Relaxed structures from a DFT study of RuCp2 adsorbed on bare rutile SnO2(110)

They can include metastable forms and reference structures, such as a clean host or a free molecule. Learned potentials proposed many of the starting structures, and made any amorphous part.

A slab (C10H10O96RuSn48), relaxed in r2SCAN+rVV10 with the first 72 atoms held:
165
Lattice="11.7086 0 0 4.0184 10.9974 0 0 0 34" pbc="T T F"
O 7.163 0.916 5
O 9.784 2.749 5
O 12.405 4.582 5
O 3.318 6.415 5
O 5.939 8.248 5
O 8.56 10.081 5
Sn 5.852 0 6.164
Sn 8.473 1.833 6.164
Sn 11.095 3.666 6.164
Sn 13.716 5.498 6.164
Sn 4.628 7.331 6.164
Sn 7.25 9.164 6.164
O 9.682 0.104 6.285
O 4.644 1.728 6.286
O 12.303 1.937 6.285
O 7.265 3.561 6.286
O 3.216 3.77 6.285
O 9.886 5.394 6.286
O 5.837 5.603 6.285
O 12.507 7.226 6.286
O 8.458 7.436 6.285
O 3.42 9.059 6.286
O 11.079 9.269 6.285
O 6.041 10.892 6.286
Sn 11.706 0 6.57
Sn 2.619 1.833 6.57
Sn 5.24 3.666 6.57
Sn 7.861 5.498 6.57
Sn 10.482 7.331 6.57
Sn 13.104 9.164 6.57
O 7.163 0.916 7.616
O 9.784 2.749 7.616
O 12.405 4.582 7.616
O 3.318 6.415 7.616
O 5.939 8.248 7.616
O 8.56 10.08 7.616
O 11.706 0 8.556
O 2.619 1.833 8.556
O 5.24 3.666 8.556
O 7.861 5.499 8.556
O 10.482 7.332 8.556
O 13.103 9.165 8.556
Sn 7.163 0.916 9.634
Sn 9.784 2.749 9.634
Sn 12.405 4.582 9.634
Sn 3.317 6.415 9.634
Sn 5.939 8.248 9.634
Sn 8.56 10.081 9.634
O 9.226 0.756 9.745
O 5.099 1.077 9.744
O 11.848 2.589 9.745
O 7.72 2.91 9.744
O 2.76 4.421 9.745
O 10.341 4.743 9.744
O 5.381 6.254 9.745
O 12.962 6.576 9.744
O 8.002 8.087 9.745
O 3.875 8.409 9.744
O 10.623 9.92 9.745
O 6.496 10.242 9.744
Sn 1.308 0.916 9.898
Sn 3.929 2.749 9.898
Sn 6.551 4.582 9.898
Sn 9.172 6.415 9.898
Sn 11.793 8.248 9.898
Sn 14.414 10.081 9.898
O 11.706 0 11.166
O 2.619 1.833 11.166
O 5.24 3.666 11.166
O 7.861 5.498 11.166
O 10.482 7.331 11.166
O 13.104 9.164 11.166
O 7.168 0.91 11.714
O 9.805 2.754 11.723
O 12.406 4.574 11.737
O 3.308 6.399 11.722
O 5.942 8.242 11.715
O 8.564 10.075 11.717
Sn 8.48 1.835 12.97
Sn 11.107 3.668 13.034
Sn 13.706 5.489 13.019
Sn 4.624 7.325 12.972
Sn 7.251 9.159 12.982
Sn 9.875 10.995 12.982
O 9.645 0.158 13.149
O 4.689 1.669 13.126
O 7.303 3.504 13.126
O 9.924 5.338 13.146
O 5.797 5.657 13.147
O 12.546 7.173 13.14
O 8.419 7.49 13.147
O 3.458 8.998 13.122
O 11.042 9.325 13.147
O 6.083 10.831 13.128
Sn 2.625 1.826 13.242
O 12.269 1.984 13.165
Sn 5.244 3.662 13.247
O 3.181 3.82 13.161
Sn 7.863 5.493 13.247
Sn 10.486 7.327 13.246
Sn 13.107 9.161 13.246
Sn 4.019 10.988 13.244
O 7.161 0.925 14.321
O 9.751 2.751 14.322
O 3.321 6.431 14.326
O 5.931 8.251 14.322
O 8.557 10.085 14.326
O 12.408 4.601 14.389
O 2.672 1.78 15.257
O 5.269 3.639 15.268
O 7.853 5.493 15.268
O 10.484 7.336 15.262
O 13.121 9.153 15.268
O 4.042 10.925 15.261
Sn 7.163 0.919 16.301
Sn 9.784 2.744 16.306
Sn 3.317 6.417 16.303
Sn 5.94 8.244 16.301
Sn 8.569 10.07 16.305
O 11.809 2.587 16.375
Sn 12.409 4.552 16.431
O 10.361 4.679 16.548
O 9.188 0.801 16.592
O 5.141 1.009 16.637
O 7.76 2.848 16.63
O 2.759 4.477 16.558
O 5.346 6.306 16.591
O 13.014 6.522 16.629
O 7.963 8.134 16.581
O 3.922 8.35 16.64
O 10.596 9.976 16.576
O 6.544 10.179 16.63
Sn 1.314 0.907 16.663
Sn 3.942 2.745 16.697
Sn 6.553 4.58 16.721
Sn 9.175 6.406 16.693
Sn 11.801 8.246 16.695
Sn 14.418 10.076 16.72
O 11.699 0.043 17.878
O 2.579 1.876 17.86
O 5.239 3.662 17.892
O 7.863 5.509 17.89
O 10.453 7.377 17.866
O 13.099 9.164 17.89
H 1.671 3.751 18.834
H 11.364 1.998 19.014
C 12.342 4.04 18.988
C 11.286 3.062 19.205
H 12.368 6.262 19.435
C 11.84 5.321 19.456
C 10.144 3.766 19.694
C 10.488 5.143 19.846
H 9.178 3.339 19.92
H 9.822 5.927 20.168
Ru 11.809 3.925 21.109
H 2.757 3.149 22.007
H 0.783 1.344 22.282
C 1.769 3.348 22.392
C 12.43 2.392 22.53
C 12.98 4.622 22.808
H 13.535 5.547 22.819
C 11.277 3.074 23.029
H 10.317 2.628 23.238
C 11.619 4.452 23.205
H 10.962 5.227 23.568

A slab (C10H10O96RuSn48), relaxed in r2SCAN+rVV10 with the first 72 atoms held:
165
Lattice="11.7086 0 0 4.0184 10.9974 0 0 0 34" pbc="T T F"
O 7.163 0.916 5
O 9.784 2.749 5
O 12.405 4.582 5
O 3.318 6.415 5
O 5.939 8.248 5
O 8.56 10.081 5
Sn 5.852 0 6.164
Sn 8.473 1.833 6.164
Sn 11.095 3.666 6.164
Sn 13.716 5.498 6.164
Sn 4.628 7.331 6.164
Sn 7.25 9.164 6.164
O 9.682 0.104 6.285
O 4.644 1.728 6.286
O 12.303 1.937 6.285
O 7.265 3.561 6.286
O 3.216 3.77 6.285
O 9.886 5.394 6.286
O 5.837 5.603 6.285
O 12.507 7.226 6.286
O 8.458 7.436 6.285
O 3.42 9.059 6.286
O 11.079 9.269 6.285
O 6.041 10.892 6.286
Sn 11.706 0 6.57
Sn 2.619 1.833 6.57
Sn 5.24 3.666 6.57
Sn 7.861 5.498 6.57
Sn 10.482 7.331 6.57
Sn 13.104 9.164 6.57
O 7.163 0.916 7.616
O 9.784 2.749 7.616
O 12.405 4.582 7.616
O 3.318 6.415 7.616
O 5.939 8.248 7.616
O 8.56 10.08 7.616
O 11.706 0 8.556
O 2.619 1.833 8.556
O 5.24 3.666 8.556
O 7.861 5.499 8.556
O 10.482 7.332 8.556
O 13.103 9.165 8.556
Sn 7.163 0.916 9.634
Sn 9.784 2.749 9.634
Sn 12.405 4.582 9.634
Sn 3.317 6.415 9.634
Sn 5.939 8.248 9.634
Sn 8.56 10.081 9.634
O 9.226 0.756 9.745
O 5.099 1.077 9.744
O 11.848 2.589 9.745
O 7.72 2.91 9.744
O 2.76 4.421 9.745
O 10.341 4.743 9.744
O 5.381 6.254 9.745
O 12.962 6.576 9.744
O 8.002 8.087 9.745
O 3.875 8.409 9.744
O 10.623 9.92 9.745
O 6.496 10.242 9.744
Sn 1.308 0.916 9.898
Sn 3.929 2.749 9.898
Sn 6.551 4.582 9.898
Sn 9.172 6.415 9.898
Sn 11.793 8.248 9.898
Sn 14.414 10.081 9.898
O 11.706 0 11.166
O 2.619 1.833 11.166
O 5.24 3.666 11.166
O 7.861 5.498 11.166
O 10.482 7.331 11.166
O 13.104 9.164 11.166
O 7.185 0.923 11.72
O 9.787 2.742 11.74
O 12.391 4.564 11.719
O 3.323 6.413 11.712
O 5.941 8.245 11.718
O 8.56 10.075 11.712
Sn 5.857 0.001 12.961
Sn 8.487 1.839 13.034
Sn 11.082 3.655 13.03
Sn 13.713 5.494 12.96
Sn 4.63 7.328 12.983
Sn 7.252 9.162 12.983
O 4.683 1.671 13.123
O 7.302 3.507 13.148
O 3.177 3.824 13.142
O 9.923 5.341 13.148
O 5.796 5.658 13.144
O 12.547 7.169 13.122
O 8.42 7.492 13.145
O 3.461 8.998 13.129
O 11.042 9.323 13.142
O 6.085 10.834 13.13
O 9.647 0.152 13.164
Sn 2.625 1.83 13.244
O 12.27 1.986 13.165
Sn 5.241 3.662 13.25
Sn 7.863 5.496 13.25
Sn 10.486 7.33 13.248
Sn 13.105 9.157 13.246
Sn 4.02 10.991 13.242
O 7.13 0.91 14.308
O 12.419 4.608 14.306
O 3.314 6.418 14.321
O 5.937 8.25 14.328
O 8.558 10.085 14.32
O 9.779 2.76 14.401
O 2.666 1.799 15.265
O 5.226 3.665 15.271
O 7.85 5.514 15.268
O 10.491 7.341 15.27
O 13.125 9.103 15.266
O 4.059 10.939 15.258
Sn 7.15 0.903 16.284
Sn 12.42 4.59 16.279
Sn 3.327 6.415 16.301
Sn 5.944 8.239 16.307
Sn 8.556 10.074 16.3
O 9.161 0.751 16.442
Sn 9.781 2.737 16.459
O 11.874 2.654 16.477
O 7.71 2.83 16.547
O 5.128 1.007 16.626
O 2.735 4.477 16.59
O 10.418 4.714 16.564
O 5.349 6.305 16.603
O 13.019 6.523 16.631
O 7.968 8.136 16.603
O 3.923 8.354 16.639
O 10.577 9.961 16.594
O 6.533 10.177 16.633
Sn 1.317 0.923 16.667
Sn 3.933 2.746 16.724
Sn 6.556 4.563 16.708
Sn 9.186 6.404 16.695
Sn 11.798 8.244 16.726
Sn 14.408 10.082 16.678
O 11.662 0.078 17.861
O 2.6 1.834 17.894
O 5.233 3.674 17.899
O 7.884 5.473 17.876
O 10.485 7.319 17.895
O 13.095 9.204 17.892
H 10.867 2.07 18.553
C 9.867 2.519 18.777
H 8.825 0.545 19.187
H 10.343 4.683 19.312
C 8.969 1.583 19.462
C 9.821 3.767 19.549
H 1.6 1.613 20.036
C 8.358 2.274 20.534
C 8.874 3.605 20.58
Ru 10.561 2.165 20.8
H 4.067 10.536 20.762
C 0.953 1.578 20.906
H 7.626 1.862 21.211
C 11.831 0.477 21.289
H 8.582 4.368 21.283
C 12.439 2.645 21.823
H 12.912 3.614 21.792
C 11.094 0.869 22.449
C 11.461 2.215 22.773
H 10.377 0.262 22.98
H 11.076 2.797 23.596
